Relaxed point defects in Rh3Ge7 (Im-3m)

Each is one defect in a periodic cell, named by the atoms that it adds and removes. Nearby atoms may have rearranged, and its site needn't be the most stable one. Unless it was free, the lattice is the bulk crystal's, which may come from another functional.

One interstitial H atom (Ge14HRh6), relaxed in r2SCAN with the lattice free:
21
Lattice="4.3659 4.388 -4.4088 4.3658 4.3268 4.3479 4.3658 -4.3269 -4.3478" pbc="T T T"
Ge 7.323 1.478 -7.321
Ge 5.864 2.912 -5.851
Ge 8.788 2.281 -4.677
Rh 4.422 -1.406 -4.37
Ge 6.597 -0.012 -4.388
Rh 4.422 1.395 -4.402
Rh 7.4 4.366 -4.414
Rh 10.176 4.366 -4.414
H 8.788 1.664 -3.069
Ge 5.886 5.805 -2.973
Ge 2.952 2.907 -2.949
Ge 5.891 2.907 -2.949
Ge 4.422 0.041 -2.222
Ge 8.788 4.323 -2.224
Ge 7.345 7.239 -1.503
Ge 1.567 1.434 -1.423
Ge 7.277 1.434 -1.423
Rh 4.422 4.349 -1.424
Ge 4.422 2.143 -0.017
Ge 6.612 4.315 -0.04
Rh 4.422 4.277 1.376
